Relaxed structures: F-43m GaSb(100) on Fm-3m LiF(100)

2 cells of GaSb(100) on 5 of LiF(100), with [001] along [01-3]; the film is strained by +2.6% and +2.6% in the plane and −2.4% along its normal. The learned potential PET-MAD placed the film on the substrate, for up to three pairs of terminations. DFT then relaxed up to 6 Å on each side of the interface, with the rest of the substrate held and the rest of the film rigid, and the same atoms of each slab alone.

The interface (45 F, 16 Ga, 45 Li and 16 Sb atoms), relaxed in r2SCAN+rVV10:
122
Lattice="2.8046 5.6093 0 -5.6093 2.8046 0 0 0 53.76" pbc="T T F"
F -1.398 1.402 6.75
Li -2.803 2.803 6.833
Li 0.001 2.803 6.833
F -4.202 4.207 6.75
F -1.398 4.207 6.75
F 1.407 4.207 6.75
Li -2.803 5.607 6.833
Li 0.001 5.607 6.833
F -1.398 7.011 6.75
Li -2.803 8.412 6.833
Li -1.398 1.404 8.766
F -5.607 2.804 8.777
F -2.802 2.804 8.777
F 0.003 2.804 8.777
Li -4.203 4.209 8.766
Li -1.398 4.209 8.766
Li 1.407 4.209 8.766
F -2.802 5.609 8.777
F 0.003 5.609 8.777
Li -1.398 7.013 8.766
Li 0 0 10.766
F -1.402 1.402 10.766
Li -2.805 2.805 10.766
Li 0 2.805 10.766
F -4.207 4.207 10.766
F -1.402 4.207 10.766
F 1.402 4.207 10.766
Li -2.805 5.609 10.766
Li 0 5.609 10.766
F -1.402 7.012 10.766
F 0 0 12.749
Li -1.402 1.402 12.749
F -2.805 2.805 12.749
F 0 2.805 12.749
Li -4.207 4.207 12.749
Li -1.402 4.207 12.749
Li 1.402 4.207 12.749
F -2.805 5.609 12.749
F 0 5.609 12.749
Li -1.402 7.012 12.749
Li 0 0 14.732
F -1.402 1.402 14.732
Li -2.805 2.805 14.732
Li 0 2.805 14.732
F -4.207 4.207 14.732
F -1.402 4.207 14.732
F 1.402 4.207 14.732
Li -2.805 5.609 14.732
Li 0 5.609 14.732
F -1.402 7.012 14.732
F 0 0 16.716
Li -1.402 1.402 16.716
F -2.805 2.805 16.716
F 0 2.805 16.716
Li -4.207 4.207 16.716
Li -1.402 4.207 16.716
Li 1.402 4.207 16.716
F -2.805 5.609 16.716
F 0 5.609 16.716
Li -1.402 7.012 16.716
Li -0.002 0 18.709
F -1.406 1.402 18.703
Li -2.812 2.798 18.697
Li 0.002 2.798 18.697
F -4.206 4.208 18.701
F -1.403 4.207 18.689
F 1.401 4.206 18.701
Li -2.808 5.616 18.698
Li 0.003 5.617 18.698
F -1.4 7.012 18.703
Li -1.404 4.207 20.613
F 0 0 20.68
Li -1.403 1.404 20.72
F -2.785 2.817 20.706
F -0.024 2.826 20.686
Li -4.207 4.198 20.701
Li 1.399 4.217 20.699
F -2.782 5.589 20.686
F -0.021 5.598 20.706
Li -1.403 7.012 20.72
Li 0.038 2.767 22.65
F -4.205 4.223 22.617
F 1.399 4.193 22.618
Li -2.846 5.65 22.648
Li -0.002 0.001 22.721
F -1.396 1.425 22.686
Li -2.864 2.774 22.717
Li 0.059 5.641 22.717
F -1.41 6.99 22.688
F -1.402 4.207 23.049
Ga -1.407 4.221 25.381
Sb -3.777 3.419 25.882
Sb 0.962 5.029 25.881
Ga 1.397 2.822 27.444
Ga -2.808 1.42 27.465
Sb -0.703 2.126 28.959
Sb -2.111 6.324 28.958
Ga -0.005 0.018 30.438
Ga -1.407 4.225 30.438
Sb -3.511 3.524 31.928
Sb 0.696 4.926 31.928
Ga -2.81 1.42 33.419
Ga 1.397 2.823 33.419
Sb -0.706 2.122 34.909
Sb -2.108 6.329 34.909
Ga -0.005 0.018 36.4
Ga -1.407 4.225 36.4
Sb -3.511 3.524 37.891
Sb 0.696 4.926 37.891
Ga -2.81 1.42 39.381
Ga 1.397 2.823 39.381
Sb -0.706 2.122 40.872
Sb -2.108 6.329 40.872
Ga -0.005 0.018 42.362
Ga -1.407 4.225 42.362
Sb -3.517 3.524 43.839
Sb 0.7 4.931 43.843
Ga -2.817 1.423 45.383
Ga 1.394 2.821 45.376
Ga -0.007 0.015 47.032
Sb -0.8 2.396 46.958
Sb -2.026 6.048 46.958

The strained slab of F-43m GaSb(100) alone (16 Ga and 16 Sb atoms), relaxed in r2SCAN+rVV10:
32
Lattice="2.8046 5.6093 0 -5.6093 2.8046 0 0 0 34.56" pbc="T T F"
Ga -1.403 4.229 6.621
Sb -3.783 3.437 6.712
Sb 0.976 5.023 6.713
Ga -2.812 1.424 8.316
Ga 1.396 2.826 8.317
Sb -0.709 2.126 9.834
Sb -2.111 6.332 9.834
Ga -0.009 0.022 11.318
Ga -1.412 4.229 11.318
Sb -3.515 3.528 12.808
Sb 0.692 4.93 12.808
Ga -2.814 1.424 14.299
Ga 1.393 2.827 14.299
Sb -0.711 2.126 15.789
Sb -2.113 6.332 15.789
Ga -0.009 0.022 17.28
Ga -1.412 4.229 17.28
Sb -3.515 3.528 18.771
Sb 0.692 4.93 18.771
Ga -2.814 1.424 20.261
Ga 1.393 2.827 20.261
Sb -0.711 2.126 21.752
Sb -2.113 6.332 21.752
Ga -0.009 0.022 23.242
Ga -1.412 4.229 23.242
Sb -3.522 3.528 24.719
Sb 0.695 4.935 24.723
Ga -2.821 1.427 26.263
Ga 1.39 2.825 26.256
Sb -0.804 2.4 27.838
Sb -2.03 6.052 27.838
Ga -0.011 0.019 27.912

The interface (45 F, 16 Ga, 45 Li and 16 Sb atoms), relaxed in r2SCAN+rVV10:
122
Lattice="2.8046 5.6093 0 -5.6093 2.8046 0 0 0 57.6" pbc="T T F"
F -1.398 1.402 7.101
F -4.202 4.207 7.101
F -1.398 4.207 7.101
F 1.407 4.207 7.101
F -1.398 7.011 7.101
Li -2.803 2.803 7.184
Li 0.001 2.803 7.184
Li -2.803 5.607 7.184
Li 0.001 5.607 7.184
Li -2.803 8.412 7.184
Li -1.398 1.404 9.117
F -5.607 2.804 9.128
F -2.802 2.804 9.128
F 0.003 2.804 9.128
Li -4.203 4.209 9.117
Li -1.398 4.209 9.117
Li 1.407 4.209 9.117
F -2.802 5.609 9.128
F 0.003 5.609 9.128
Li -1.398 7.013 9.117
Li 0 0 11.117
F -1.402 1.402 11.117
Li -2.805 2.805 11.117
Li 0 2.805 11.117
F -4.207 4.207 11.117
F -1.402 4.207 11.117
F 1.402 4.207 11.117
Li -2.805 5.609 11.117
Li 0 5.609 11.117
F -1.402 7.012 11.117
F 0 0 13.1
Li -1.402 1.402 13.1
F -2.805 2.805 13.1
F 0 2.805 13.1
Li -4.207 4.207 13.1
Li -1.402 4.207 13.1
Li 1.402 4.207 13.1
F -2.805 5.609 13.1
F 0 5.609 13.1
Li -1.402 7.012 13.1
Li 0 0 15.083
F -1.402 1.402 15.083
Li -2.805 2.805 15.083
Li 0 2.805 15.083
F -4.207 4.207 15.083
F -1.402 4.207 15.083
F 1.402 4.207 15.083
Li -2.805 5.609 15.083
Li 0 5.609 15.083
F -1.402 7.012 15.083
F 0 0 17.066
Li -1.402 1.402 17.066
F -2.805 2.805 17.066
F 0 2.805 17.066
Li -4.207 4.207 17.066
Li -1.402 4.207 17.066
Li 1.402 4.207 17.066
F -2.805 5.609 17.066
F 0 5.609 17.066
Li -1.402 7.012 17.066
Li 0 0.001 19.051
F -1.402 1.402 19.057
Li -2.805 2.805 19.051
Li 0 2.804 19.052
F -4.207 4.208 19.057
F -1.402 4.206 19.056
F 1.403 4.207 19.057
Li -2.804 5.609 19.051
Li 0 5.609 19.051
F -1.402 7.012 19.056
F 0.001 0.002 21.042
Li -1.403 1.402 21.048
F -2.805 2.804 21.04
F 0 2.804 21.044
Li -4.206 4.211 21.047
Li -1.403 4.203 21.048
Li 1.403 4.207 21.048
F -2.803 5.61 21.04
F 0 5.607 21.041
Li -1.402 7.011 21.045
Li -5.583 2.809 22.987
Li -2.809 2.808 22.994
Li 0 2.803 23.004
Li -2.799 5.606 22.992
Li -0.025 5.605 22.987
F -1.402 7.011 23.049
F -1.408 1.403 23.053
F -4.203 4.212 23.051
F -1.405 4.202 23.053
F 1.408 4.205 23.051
Sb 1.422 5.579 25.945
Ga -1.795 1.516 27.913
Ga 2.007 4.089 27.914
Sb 0.108 2.794 29.282
Sb -1.299 7.016 29.267
Ga -4.798 3.5 30.79
Ga -0.615 4.903 30.781
Sb -2.705 4.199 32.278
Sb 1.502 5.601 32.278
Ga -2.004 2.096 33.768
Ga -3.406 6.303 33.768
Sb 0.1 2.797 35.259
Sb -1.303 7.004 35.259
Ga -4.809 3.498 36.749
Ga -0.602 4.9 36.749
Sb -2.705 4.199 38.24
Sb 1.502 5.601 38.24
Ga -2.004 2.096 39.731
Ga -3.406 6.303 39.731
Sb 0.1 2.797 41.221
Sb -1.303 7.004 41.221
Ga -4.809 3.498 42.712
Ga -0.602 4.9 42.712
Sb -2.705 4.199 44.202
Sb 1.502 5.601 44.202
Ga -1.998 2.073 45.699
Ga -3.413 6.323 45.697
Sb 0.099 2.802 47.204
Sb -1.305 7.007 47.207
Ga -4.239 3.692 48.57
Ga -1.182 4.709 48.556
Sb -2.692 4.178 50.537

The strained slab of F-43m GaSb(100) alone (16 Ga and 16 Sb atoms), relaxed in r2SCAN+rVV10:
32
Lattice="2.8046 5.6093 0 -5.6093 2.8046 0 0 0 38.4" pbc="T T F"
Sb 0.723 5.337 7.161
Ga -1.75 1.599 8.837
Ga -3.497 6.841 8.835
Sb 0.19 2.755 10.229
Sb -1.253 7.083 10.229
Ga -0.619 4.89 11.699
Ga -4.803 3.495 11.786
Sb -2.706 4.196 13.236
Sb 1.501 5.598 13.236
Ga -2.005 2.093 14.726
Ga -3.407 6.3 14.726
Sb 0.099 2.794 16.217
Sb -1.304 7.001 16.217
Ga -4.809 3.495 17.708
Ga -0.602 4.897 17.708
Sb -2.706 4.196 19.198
Sb 1.501 5.598 19.198
Ga -2.005 2.093 20.689
Ga -3.407 6.3 20.689
Sb 0.099 2.794 22.179
Sb -1.304 7.001 22.179
Ga -4.809 3.495 23.67
Ga -0.602 4.897 23.67
Sb -2.706 4.196 25.16
Sb 1.501 5.598 25.16
Ga -1.999 2.07 26.657
Ga -3.413 6.32 26.656
Sb 0.098 2.799 28.162
Sb -1.306 7.004 28.165
Ga -4.24 3.689 29.528
Ga -1.183 4.706 29.514
Sb -2.693 4.175 31.495
